Relaxed structures from a DFT study of the reaction B2H6(g) → BH3* + BH3(g) (dissociative adsorption) at the two atoms of one dimer (bare Si and bare Si) on otherwise H-covered Si0.75Ge0.25(001)-2×1, strained to the lattice of Si (−1.0%)

They can include metastable forms and reference structures, such as a clean host or a free molecule. Learned potentials proposed many of the starting structures, and made any amorphous part.

A slab (B2Ge27H52Si85), relaxed in r2SCAN+rVV10 with the first 64 atoms held:
166
Lattice="15.3748 0 0 0 15.3748 0 0 0 27.5" pbc="T T F"
H 1.922 0.796 6.033
H 5.766 0.796 6.033
H 9.609 0.796 6.033
H 13.453 0.758 6
H 1.922 3.047 6.033
H 5.766 3.047 6.033
H 9.609 3.047 6.033
H 13.453 3.085 6
H 1.922 4.64 6.033
H 5.766 4.64 6.033
H 9.609 4.602 6
H 13.453 4.602 6
H 1.922 6.891 6.033
H 5.766 6.891 6.033
H 9.609 6.929 6
H 13.453 6.929 6
H 1.922 8.446 6
H 5.766 8.483 6.033
H 9.609 8.483 6.033
H 13.453 8.483 6.033
H 5.766 10.735 6.033
H 9.609 10.735 6.033
H 13.453 10.735 6.033
H 1.922 10.773 6
H 1.922 12.327 6.033
H 5.766 12.327 6.033
H 9.609 12.327 6.033
H 13.453 12.327 6.033
H 1.922 14.579 6.033
H 5.766 14.579 6.033
H 9.609 14.579 6.033
H 13.453 14.579 6.033
Si 1.922 1.922 7.009
Si 5.766 1.922 7.009
Si 9.609 1.922 7.009
Ge 13.453 1.922 7.009
Si 1.922 5.766 7.009
Si 5.766 5.766 7.009
Ge 9.609 5.766 7.009
Ge 13.453 5.766 7.009
Ge 1.922 9.609 7.009
Si 5.766 9.609 7.009
Si 9.609 9.609 7.009
Si 13.453 9.609 7.009
Si 1.922 13.453 7.009
Si 5.766 13.453 7.009
Si 9.609 13.453 7.009
Si 13.453 13.453 7.009
Si 0 1.922 8.391
Ge 3.844 1.922 8.391
Si 7.687 1.922 8.391
Si 11.531 1.922 8.391
Ge 0 5.766 8.391
Si 3.844 5.766 8.391
Si 7.687 5.766 8.391
Si 11.531 5.766 8.391
Si 0 9.609 8.391
Si 3.844 9.609 8.391
Si 7.687 9.609 8.391
Si 11.531 9.609 8.391
Ge 0 13.453 8.391
Ge 3.844 13.453 8.391
Si 7.687 13.453 8.391
Si 11.531 13.453 8.391
Si 7.631 3.845 9.738
Si 11.578 3.841 9.736
Si 7.677 11.53 9.738
Si 11.546 11.531 9.739
Si 7.66 0 9.76
Ge 11.565 -0.001 9.793
Si 15.349 0.025 9.777
Si 15.341 3.82 9.778
Si 3.857 3.869 9.771
Si 0.004 7.713 9.765
Si 3.863 7.69 9.752
Ge 7.659 7.686 9.794
Ge 11.553 7.689 9.78
Si 3.853 11.507 9.764
Si 15.365 11.503 9.768
Ge 3.875 15.372 9.844
Ge 9.603 3.839 11.05
Si 9.609 11.536 11.037
Si 1.884 0.007 11.107
Si 9.58 -0.001 11.084
Si 1.913 3.846 11.063
Si 1.932 7.691 11.064
Si 9.615 7.691 11.125
Si 1.924 11.521 11.067
Si 13.487 0.008 11.238
Si 5.755 3.847 11.182
Si 13.442 3.815 11.202
Si 5.728 7.688 11.205
Ge 13.45 11.526 11.224
Ge 5.773 11.553 11.213
Si 5.812 15.355 11.248
Ge 13.5 7.712 11.252
Si 1.909 1.938 12.401
Si 9.611 1.906 12.411
Si 1.903 5.766 12.388
Si 9.663 5.766 12.42
Si 1.92 9.604 12.4
Si 9.666 9.636 12.397
Si 1.922 13.443 12.395
Si 9.601 13.443 12.372
Ge 5.741 1.935 12.643
Si 13.422 1.921 12.622
Ge 5.723 5.767 12.637
Si 13.495 13.475 12.629
Ge 13.439 5.726 12.68
Ge 5.761 9.579 12.677
Si 13.44 9.623 12.701
Si 5.786 13.469 12.671
Ge 0.07 1.939 13.926
Si 11.423 1.928 13.889
Si 3.694 1.952 13.905
Si 0.123 5.763 13.912
Si 3.683 5.766 13.914
Ge 7.809 5.765 13.938
Si 11.423 9.536 13.948
Si 0.106 9.613 13.898
Si 3.702 9.578 13.928
Si 7.844 9.649 13.901
Si 0.117 13.439 13.898
Si 7.82 13.439 13.897
Si 3.742 13.458 13.877
Ge 11.453 13.451 13.891
Ge 7.801 1.905 13.963
Si 11.407 5.84 13.966
Si 8.796 7.727 14.829
Si 10.834 0.019 15.137
Si 3.117 3.854 15.147
Si 10.922 3.86 15.137
Si 0.678 7.692 15.125
Si 3.075 7.673 15.145
Si 0.687 11.526 15.134
Si 8.46 11.546 15.129
Si 10.861 11.491 15.132
Si 0.686 15.347 15.141
Ge 3.125 0.003 15.156
Si 0.719 3.876 15.171
Ge 3.131 11.536 15.162
Si 8.435 15.321 15.162
Ge 8.491 3.841 15.258
Si 11.061 7.699 15.426
H 6.007 7.621 16.238
H 11.392 0.013 16.521
H 11.497 3.809 16.514
H 3.692 3.855 16.525
H 0.13 7.691 16.513
H 3.587 7.664 16.546
H 0.136 11.529 16.521
H 7.887 11.539 16.512
H 11.377 11.532 16.533
H 0.141 15.332 16.53
H 0.175 3.887 16.561
H 3.699 11.552 16.59
H 7.898 15.289 16.554
H 3.698 15.37 16.581
H 7.921 3.877 16.685
H 8.041 7.694 16.686
B 6.894 8.075 16.878
H 6.865 9.375 16.859
H 6.659 7.903 18.157
B 6.69 9.228 18.167
H 5.594 9.613 18.416
H 7.658 9.599 18.742

A slab (BGe27H49Si85), relaxed in r2SCAN+rVV10 with the first 64 atoms held:
162
Lattice="15.3748 0 0 0 15.3748 0 0 0 27.5" pbc="T T F"
H 1.922 0.796 6.033
H 5.766 0.796 6.033
H 9.609 0.796 6.033
H 13.453 0.758 6
H 1.922 3.047 6.033
H 5.766 3.047 6.033
H 9.609 3.047 6.033
H 13.453 3.085 6
H 1.922 4.64 6.033
H 5.766 4.64 6.033
H 9.609 4.602 6
H 13.453 4.602 6
H 1.922 6.891 6.033
H 5.766 6.891 6.033
H 9.609 6.929 6
H 13.453 6.929 6
H 1.922 8.446 6
H 5.766 8.483 6.033
H 9.609 8.483 6.033
H 13.453 8.483 6.033
H 5.766 10.735 6.033
H 9.609 10.735 6.033
H 13.453 10.735 6.033
H 1.922 10.773 6
H 1.922 12.327 6.033
H 5.766 12.327 6.033
H 9.609 12.327 6.033
H 13.453 12.327 6.033
H 1.922 14.579 6.033
H 5.766 14.579 6.033
H 9.609 14.579 6.033
H 13.453 14.579 6.033
Si 1.922 1.922 7.009
Si 5.766 1.922 7.009
Si 9.609 1.922 7.009
Ge 13.453 1.922 7.009
Si 1.922 5.766 7.009
Si 5.766 5.766 7.009
Ge 9.609 5.766 7.009
Ge 13.453 5.766 7.009
Ge 1.922 9.609 7.009
Si 5.766 9.609 7.009
Si 9.609 9.609 7.009
Si 13.453 9.609 7.009
Si 1.922 13.453 7.009
Si 5.766 13.453 7.009
Si 9.609 13.453 7.009
Si 13.453 13.453 7.009
Si 0 1.922 8.391
Ge 3.844 1.922 8.391
Si 7.687 1.922 8.391
Si 11.531 1.922 8.391
Ge 0 5.766 8.391
Si 3.844 5.766 8.391
Si 7.687 5.766 8.391
Si 11.531 5.766 8.391
Si 0 9.609 8.391
Si 3.844 9.609 8.391
Si 7.687 9.609 8.391
Si 11.531 9.609 8.391
Ge 0 13.453 8.391
Ge 3.844 13.453 8.391
Si 7.687 13.453 8.391
Si 11.531 13.453 8.391
Si 11.582 3.844 9.737
Si 7.634 3.85 9.745
Si 7.679 11.528 9.743
Si 11.549 11.531 9.739
Si 7.655 0 9.76
Ge 11.561 -0.001 9.795
Si 15.345 0.025 9.781
Si 15.352 3.817 9.774
Si 3.861 3.868 9.77
Si 0.009 7.713 9.762
Si 3.863 7.689 9.751
Ge 7.64 7.685 9.793
Ge 11.542 7.688 9.78
Si 0.002 11.506 9.763
Si 3.858 11.507 9.763
Ge 3.871 15.371 9.841
Si 9.618 11.538 11.043
Si 1.882 0.006 11.107
Si 9.575 -0.001 11.083
Si 1.918 3.843 11.064
Ge 9.616 3.847 11.064
Si 1.933 7.691 11.064
Si 9.599 7.697 11.12
Si 1.93 11.521 11.067
Si 13.481 0.008 11.246
Si 5.753 3.85 11.185
Si 13.452 3.798 11.19
Si 5.716 7.687 11.218
Ge 13.494 7.713 11.238
Ge 5.773 11.546 11.217
Ge 13.461 11.542 11.21
Si 5.804 15.353 11.244
Si 1.908 1.937 12.401
Si 9.601 1.904 12.416
Si 1.908 5.764 12.386
Si 9.587 5.791 12.445
Si 1.926 9.605 12.398
Si 9.586 9.63 12.403
Si 1.92 13.443 12.395
Si 9.589 13.445 12.379
Ge 5.734 1.931 12.636
Si 13.419 1.92 12.634
Ge 13.482 5.718 12.648
Ge 5.727 5.76 12.647
Si 13.491 13.474 12.64
Ge 5.768 9.583 12.689
Si 13.481 9.631 12.671
Si 5.781 13.469 12.666
Ge 0.071 1.937 13.929
Si 11.411 1.917 13.896
Si 3.692 1.952 13.905
Si 11.451 5.709 13.925
Si 0.14 5.761 13.921
Si 3.683 5.765 13.91
Si 0.122 9.614 13.905
Si 3.705 9.576 13.925
Si 7.824 9.579 13.948
Si 11.455 9.654 13.886
Si 0.118 13.439 13.901
Si 7.806 13.429 13.9
Ge 11.44 13.448 13.898
Si 3.74 13.455 13.877
Ge 7.787 1.905 13.96
Ge 7.778 5.843 13.994
Si 10.552 7.687 14.713
Si 10.813 0.013 15.147
Si 3.123 3.856 15.149
Si 0.699 7.693 15.132
Si 0.693 11.53 15.139
Si 8.374 11.519 15.141
Si 0.687 15.345 15.144
Ge 3.127 0.001 15.156
Si 10.832 3.816 15.166
Si 0.725 3.87 15.177
Si 3.103 7.672 15.153
Ge 3.136 11.531 15.164
Si 10.775 11.516 15.154
Si 8.413 15.318 15.159
Ge 8.4 3.86 15.259
Si 8.277 7.751 15.37
H 11.374 0.011 16.53
H 11.461 3.825 16.518
H 3.696 3.854 16.525
H 0.132 7.692 16.512
H 3.638 7.661 16.542
H 0.132 11.527 16.521
H 11.351 11.498 16.529
H 7.844 11.555 16.532
H 0.139 15.331 16.532
H 0.172 3.886 16.562
H 3.699 11.554 16.591
H 7.878 15.292 16.551
H 3.697 15.369 16.58
H 7.885 3.824 16.7
H 6.42 7.835 17.038
B 7.614 7.785 17.276
H 7.979 6.748 17.778
H 8.063 8.793 17.768

A slab (BGe27H49Si85), relaxed in r2SCAN+rVV10 with the first 64 atoms held:
162
Lattice="15.3748 0 0 0 15.3748 0 0 0 27.5" pbc="T T F"
H 1.922 0.796 6.033
H 5.766 0.796 6.033
H 9.609 0.796 6.033
H 13.453 0.758 6
H 1.922 3.047 6.033
H 5.766 3.047 6.033
H 9.609 3.047 6.033
H 13.453 3.085 6
H 1.922 4.64 6.033
H 5.766 4.64 6.033
H 9.609 4.602 6
H 13.453 4.602 6
H 1.922 6.891 6.033
H 5.766 6.891 6.033
H 9.609 6.929 6
H 13.453 6.929 6
H 1.922 8.446 6
H 5.766 8.483 6.033
H 9.609 8.483 6.033
H 13.453 8.483 6.033
H 5.766 10.735 6.033
H 9.609 10.735 6.033
H 13.453 10.735 6.033
H 1.922 10.773 6
H 1.922 12.327 6.033
H 5.766 12.327 6.033
H 9.609 12.327 6.033
H 13.453 12.327 6.033
H 1.922 14.579 6.033
H 5.766 14.579 6.033
H 9.609 14.579 6.033
H 13.453 14.579 6.033
Si 1.922 1.922 7.009
Si 5.766 1.922 7.009
Si 9.609 1.922 7.009
Ge 13.453 1.922 7.009
Si 1.922 5.766 7.009
Si 5.766 5.766 7.009
Ge 9.609 5.766 7.009
Ge 13.453 5.766 7.009
Ge 1.922 9.609 7.009
Si 5.766 9.609 7.009
Si 9.609 9.609 7.009
Si 13.453 9.609 7.009
Si 1.922 13.453 7.009
Si 5.766 13.453 7.009
Si 9.609 13.453 7.009
Si 13.453 13.453 7.009
Si 0 1.922 8.391
Ge 3.844 1.922 8.391
Si 7.687 1.922 8.391
Si 11.531 1.922 8.391
Ge 0 5.766 8.391
Si 3.844 5.766 8.391
Si 7.687 5.766 8.391
Si 11.531 5.766 8.391
Si 0 9.609 8.391
Si 3.844 9.609 8.391
Si 7.687 9.609 8.391
Si 11.531 9.609 8.391
Ge 0 13.453 8.391
Ge 3.844 13.453 8.391
Si 7.687 13.453 8.391
Si 11.531 13.453 8.391
Si 7.63 3.847 9.738
Si 11.576 3.847 9.744
Si 7.679 11.53 9.739
Si 11.549 11.529 9.743
Si 7.66 0 9.761
Si 15.35 0.025 9.777
Si 15.343 3.818 9.775
Si 3.851 3.867 9.768
Si 0.006 7.713 9.763
Si 3.861 7.689 9.75
Ge 7.657 7.685 9.793
Ge 11.559 7.688 9.78
Si 3.85 11.509 9.761
Si 15.369 11.505 9.765
Ge 3.876 15.371 9.845
Ge 11.566 15.373 9.794
Si 9.609 11.538 11.043
Si 1.885 0.006 11.107
Si 9.58 -0.001 11.083
Si 1.911 3.844 11.064
Ge 9.593 3.849 11.067
Si 1.932 7.691 11.064
Si 9.616 7.696 11.121
Si 1.924 11.521 11.068
Si 13.489 0.007 11.24
Si 5.75 3.836 11.173
Si 13.449 3.811 11.201
Si 5.726 7.688 11.202
Ge 13.459 11.529 11.222
Ge 5.77 11.561 11.204
Ge 13.505 7.711 11.254
Si 5.813 15.352 11.25
Si 1.909 1.937 12.401
Si 9.612 1.904 12.415
Si 1.9 5.765 12.386
Si 9.659 5.791 12.446
Si 1.918 9.605 12.399
Si 9.666 9.63 12.403
Si 1.922 13.443 12.396
Si 9.6 13.445 12.379
Ge 5.739 1.932 12.645
Si 13.427 1.919 12.625
Ge 5.705 5.755 12.618
Si 13.498 13.475 12.631
Ge 13.465 5.721 12.675
Ge 5.747 9.59 12.659
Si 13.464 9.626 12.697
Si 5.788 13.468 12.675
Ge 0.073 1.939 13.93
Si 11.426 1.923 13.89
Si 3.693 1.951 13.906
Si 0.136 5.768 13.927
Si 3.68 5.759 13.905
Si 0.119 9.607 13.912
Si 3.701 9.583 13.919
Si 11.449 9.57 13.931
Si 7.811 9.663 13.895
Si 0.12 13.437 13.901
Si 7.822 13.427 13.905
Ge 11.455 13.448 13.893
Si 3.742 13.456 13.877
Ge 7.801 1.895 13.963
Ge 7.754 5.74 13.967
Si 11.437 5.805 13.959
Si 8.729 7.722 14.735
Si 10.837 0.015 15.139
Si 3.119 3.853 15.148
Si 0.707 7.692 15.148
Si 3.11 7.673 15.139
Si 0.689 11.527 15.141
Si 8.464 11.535 15.148
Si 10.865 11.496 15.147
Si 0.687 15.345 15.143
Ge 3.127 0.001 15.157
Si 10.932 3.848 15.151
Si 0.722 3.874 15.179
Ge 3.132 11.535 15.163
Si 8.437 15.313 15.167
Ge 8.503 3.821 15.268
Si 11.023 7.697 15.322
H 11.396 0.012 16.522
H 11.509 3.795 16.524
H 3.702 3.857 16.522
H 0.174 7.691 16.538
H 3.674 7.662 16.521
H 0.139 11.531 16.526
H 7.887 11.511 16.522
H 11.393 11.541 16.538
H 0.143 15.331 16.532
H 0.177 3.884 16.567
H 3.706 11.551 16.586
H 7.9 15.289 16.559
H 3.701 15.369 16.58
H 7.923 3.868 16.687
H 12.937 7.722 16.927
B 11.751 7.726 17.207
H 11.365 6.707 17.729
H 11.367 8.759 17.703

A slab (BGe27H49Si85), relaxed in r2SCAN+rVV10 with the first 64 atoms held:
162
Lattice="15.3748 0 0 0 15.3748 0 0 0 27.5" pbc="T T F"
H 1.922 0.796 6.033
H 5.766 0.796 6.033
H 9.609 0.796 6.033
H 13.453 0.758 6
H 1.922 3.047 6.033
H 5.766 3.047 6.033
H 9.609 3.047 6.033
H 13.453 3.085 6
H 1.922 4.64 6.033
H 5.766 4.64 6.033
H 9.609 4.602 6
H 13.453 4.602 6
H 1.922 6.891 6.033
H 5.766 6.891 6.033
H 9.609 6.929 6
H 13.453 6.929 6
H 1.922 8.446 6
H 5.766 8.483 6.033
H 9.609 8.483 6.033
H 13.453 8.483 6.033
H 5.766 10.735 6.033
H 9.609 10.735 6.033
H 13.453 10.735 6.033
H 1.922 10.773 6
H 1.922 12.327 6.033
H 5.766 12.327 6.033
H 9.609 12.327 6.033
H 13.453 12.327 6.033
H 1.922 14.579 6.033
H 5.766 14.579 6.033
H 9.609 14.579 6.033
H 13.453 14.579 6.033
Si 1.922 1.922 7.009
Si 5.766 1.922 7.009
Si 9.609 1.922 7.009
Ge 13.453 1.922 7.009
Si 1.922 5.766 7.009
Si 5.766 5.766 7.009
Ge 9.609 5.766 7.009
Ge 13.453 5.766 7.009
Ge 1.922 9.609 7.009
Si 5.766 9.609 7.009
Si 9.609 9.609 7.009
Si 13.453 9.609 7.009
Si 1.922 13.453 7.009
Si 5.766 13.453 7.009
Si 9.609 13.453 7.009
Si 13.453 13.453 7.009
Si 0 1.922 8.391
Ge 3.844 1.922 8.391
Si 7.687 1.922 8.391
Si 11.531 1.922 8.391
Ge 0 5.766 8.391
Si 3.844 5.766 8.391
Si 7.687 5.766 8.391
Si 11.531 5.766 8.391
Si 0 9.609 8.391
Si 3.844 9.609 8.391
Si 7.687 9.609 8.391
Si 11.531 9.609 8.391
Ge 0 13.453 8.391
Ge 3.844 13.453 8.391
Si 7.687 13.453 8.391
Si 11.531 13.453 8.391
Si 7.63 3.845 9.735
Si 11.581 3.841 9.733
Si 7.677 11.532 9.735
Si 11.551 11.533 9.735
Si 7.658 0 9.76
Ge 11.561 -0.001 9.794
Si 15.346 0.025 9.779
Si 15.347 3.818 9.775
Si 3.859 3.868 9.77
Si 0.003 7.713 9.767
Si 3.868 7.69 9.755
Ge 7.656 7.686 9.8
Ge 11.537 7.688 9.786
Si -0.001 11.506 9.764
Si 3.857 11.507 9.763
Ge 3.873 15.371 9.842
Ge 9.605 3.838 11.04
Si 9.613 11.541 11.024
Si 1.883 0.007 11.107
Si 1.915 3.845 11.063
Si 1.933 7.691 11.063
Si 9.604 7.694 11.148
Si 1.928 11.522 11.067
Si 9.577 15.372 11.087
Si 13.483 0.009 11.242
Si 5.755 3.849 11.182
Si 13.448 3.806 11.194
Si 5.728 7.688 11.22
Ge 13.488 7.714 11.25
Ge 5.775 11.548 11.214
Ge 13.459 11.536 11.214
Si 5.808 15.353 11.245
Si 1.908 1.938 12.401
Si 9.604 1.908 12.408
Si 9.614 5.75 12.426
Si 1.905 5.765 12.386
Si 1.925 9.605 12.398
Si 9.616 9.659 12.396
Si 1.921 13.444 12.395
Si 9.593 13.44 12.372
Ge 5.737 1.933 12.636
Si 13.42 1.921 12.629
Ge 5.734 5.758 12.648
Si 13.494 13.475 12.634
Ge 13.465 5.719 12.667
Ge 5.779 9.588 12.689
Si 13.467 9.634 12.69
Si 5.784 13.468 12.667
Ge 0.071 1.938 13.928
Si 11.414 1.92 13.89
Si 3.694 1.952 13.904
Si 11.413 5.706 13.926
Si 0.135 5.763 13.922
Si 3.686 5.762 13.906
Si 0.12 9.614 13.906
Si 3.71 9.581 13.92
Si 7.85 9.635 13.936
Si 11.43 9.673 13.899
Si 0.118 13.44 13.899
Si 7.813 13.433 13.898
Si 3.742 13.457 13.875
Ge 11.444 13.456 13.891
Ge 7.793 1.899 13.955
Ge 7.805 5.773 13.973
Si 10.71 7.699 14.906
Si 10.82 0.018 15.138
Si 3.121 3.855 15.146
Si 0.702 7.694 15.134
Si 3.105 7.674 15.142
Si 0.693 11.53 15.138
Si 0.687 15.346 15.143
Ge 3.127 0.002 15.155
Si 10.864 3.809 15.181
Si 0.724 3.871 15.176
Si 8.369 7.738 15.187
Ge 3.136 11.534 15.16
Si 8.406 11.548 15.161
Si 10.806 11.539 15.173
Si 8.422 15.318 15.155
Ge 8.434 3.826 15.279
H 11.382 0.013 16.52
H 11.481 3.791 16.539
H 3.696 3.854 16.524
H 0.145 7.694 16.519
H 3.652 7.663 16.53
H 10.934 7.721 16.494
H 0.138 11.53 16.523
H 7.854 11.569 16.547
H 0.141 15.331 16.531
H 7.885 15.292 16.547
H 0.177 3.885 16.564
H 11.372 11.548 16.553
H 3.7 11.555 16.588
H 3.698 15.37 16.58
H 7.89 3.811 16.713
B 9.542 7.737 16.846
H 9.576 8.783 17.431
H 9.553 6.704 17.452

A slab (BGe27H49Si85), relaxed in r2SCAN+rVV10 with the first 64 atoms held:
162
Lattice="15.3748 0 0 0 15.3748 0 0 0 27.5" pbc="T T F"
H 1.922 0.796 6.033
H 5.766 0.796 6.033
H 9.609 0.796 6.033
H 13.453 0.758 6
H 1.922 3.047 6.033
H 5.766 3.047 6.033
H 9.609 3.047 6.033
H 13.453 3.085 6
H 1.922 4.64 6.033
H 5.766 4.64 6.033
H 9.609 4.602 6
H 13.453 4.602 6
H 1.922 6.891 6.033
H 5.766 6.891 6.033
H 9.609 6.929 6
H 13.453 6.929 6
H 1.922 8.446 6
H 5.766 8.483 6.033
H 9.609 8.483 6.033
H 13.453 8.483 6.033
H 5.766 10.735 6.033
H 9.609 10.735 6.033
H 13.453 10.735 6.033
H 1.922 10.773 6
H 1.922 12.327 6.033
H 5.766 12.327 6.033
H 9.609 12.327 6.033
H 13.453 12.327 6.033
H 1.922 14.579 6.033
H 5.766 14.579 6.033
H 9.609 14.579 6.033
H 13.453 14.579 6.033
Si 1.922 1.922 7.009
Si 5.766 1.922 7.009
Si 9.609 1.922 7.009
Ge 13.453 1.922 7.009
Si 1.922 5.766 7.009
Si 5.766 5.766 7.009
Ge 9.609 5.766 7.009
Ge 13.453 5.766 7.009
Ge 1.922 9.609 7.009
Si 5.766 9.609 7.009
Si 9.609 9.609 7.009
Si 13.453 9.609 7.009
Si 1.922 13.453 7.009
Si 5.766 13.453 7.009
Si 9.609 13.453 7.009
Si 13.453 13.453 7.009
Si 0 1.922 8.391
Ge 3.844 1.922 8.391
Si 7.687 1.922 8.391
Si 11.531 1.922 8.391
Ge 0 5.766 8.391
Si 3.844 5.766 8.391
Si 7.687 5.766 8.391
Si 11.531 5.766 8.391
Si 0 9.609 8.391
Si 3.844 9.609 8.391
Si 7.687 9.609 8.391
Si 11.531 9.609 8.391
Ge 0 13.453 8.391
Ge 3.844 13.453 8.391
Si 7.687 13.453 8.391
Si 11.531 13.453 8.391
Si 7.63 3.844 9.735
Si 11.581 3.841 9.733
Si 7.677 11.532 9.735
Si 11.551 11.533 9.735
Si 7.66 0 9.761
Ge 11.562 -0.001 9.794
Si 15.348 0.025 9.778
Si 15.344 3.819 9.776
Si 3.856 3.868 9.769
Si 0.002 7.713 9.767
Si 3.867 7.69 9.755
Ge 7.661 7.686 9.799
Ge 11.542 7.688 9.786
Si 3.853 11.508 9.762
Si 15.37 11.505 9.765
Ge 3.874 15.371 9.843
Ge 9.605 3.838 11.041
Si 9.613 11.54 11.024
Si 1.884 0.006 11.107
Si 1.913 3.845 11.063
Si 1.932 7.691 11.063
Si 9.61 7.694 11.147
Si 1.926 11.521 11.067
Si 9.578 15.372 11.087
Si 13.485 0.008 11.24
Si 5.754 3.845 11.178
Si 13.446 3.811 11.198
Si 5.731 7.688 11.215
Ge 13.456 11.531 11.218
Ge 5.773 11.554 11.209
Si 5.811 15.353 11.247
Ge 13.492 7.713 11.255
Si 1.909 1.938 12.401
Si 9.608 1.908 12.408
Si 9.636 5.749 12.426
Si 1.902 5.765 12.386
Si 1.921 9.605 12.398
Si 9.639 9.659 12.395
Si 1.921 13.443 12.395
Si 9.596 13.439 12.373
Ge 5.738 1.934 12.64
Si 13.423 1.921 12.625
Ge 5.723 5.757 12.639
Si 13.495 13.475 12.631
Ge 13.454 5.719 12.676
Ge 5.766 9.59 12.68
Si 13.455 9.632 12.698
Si 5.785 13.468 12.67
Ge 0.071 1.938 13.928
Si 11.419 1.92 13.888
Si 3.694 1.952 13.904
Si 11.409 5.749 13.945
Si 0.132 5.764 13.921
Si 3.682 5.762 13.908
Si 0.115 9.613 13.905
Si 3.704 9.582 13.921
Si 11.425 9.626 13.921
Si 7.843 9.678 13.912
Si 0.117 13.439 13.899
Si 7.817 13.433 13.901
Si 3.742 13.457 13.876
Ge 11.448 13.454 13.889
Ge 7.798 1.899 13.958
Ge 7.8 5.729 13.955
Si 8.589 7.732 14.932
Si 10.827 0.017 15.136
Si 3.119 3.854 15.147
Si 0.701 7.693 15.134
Si 3.103 7.674 15.142
Si 0.69 11.529 15.137
Si 0.687 15.346 15.142
Ge 3.127 0.002 15.156
Si 10.897 3.82 15.171
Si 0.722 3.873 15.175
Si 10.933 7.698 15.152
Ge 3.132 11.535 15.162
Si 10.836 11.526 15.165
Si 8.436 11.556 15.169
Si 8.429 15.318 15.157
Ge 8.468 3.814 15.287
H 11.388 0.013 16.519
H 11.499 3.785 16.536
H 3.696 3.855 16.524
H 0.148 7.693 16.52
H 3.654 7.663 16.53
H 8.399 7.756 16.526
H 0.137 11.53 16.523
H 7.869 11.558 16.549
H 0.142 15.331 16.531
H 7.891 15.292 16.549
H 0.176 3.885 16.564
H 3.699 11.554 16.588
H 11.387 11.555 16.551
H 3.699 15.369 16.58
H 7.903 3.824 16.713
B 9.793 7.74 16.841
H 9.806 8.789 17.421
H 9.774 6.711 17.454
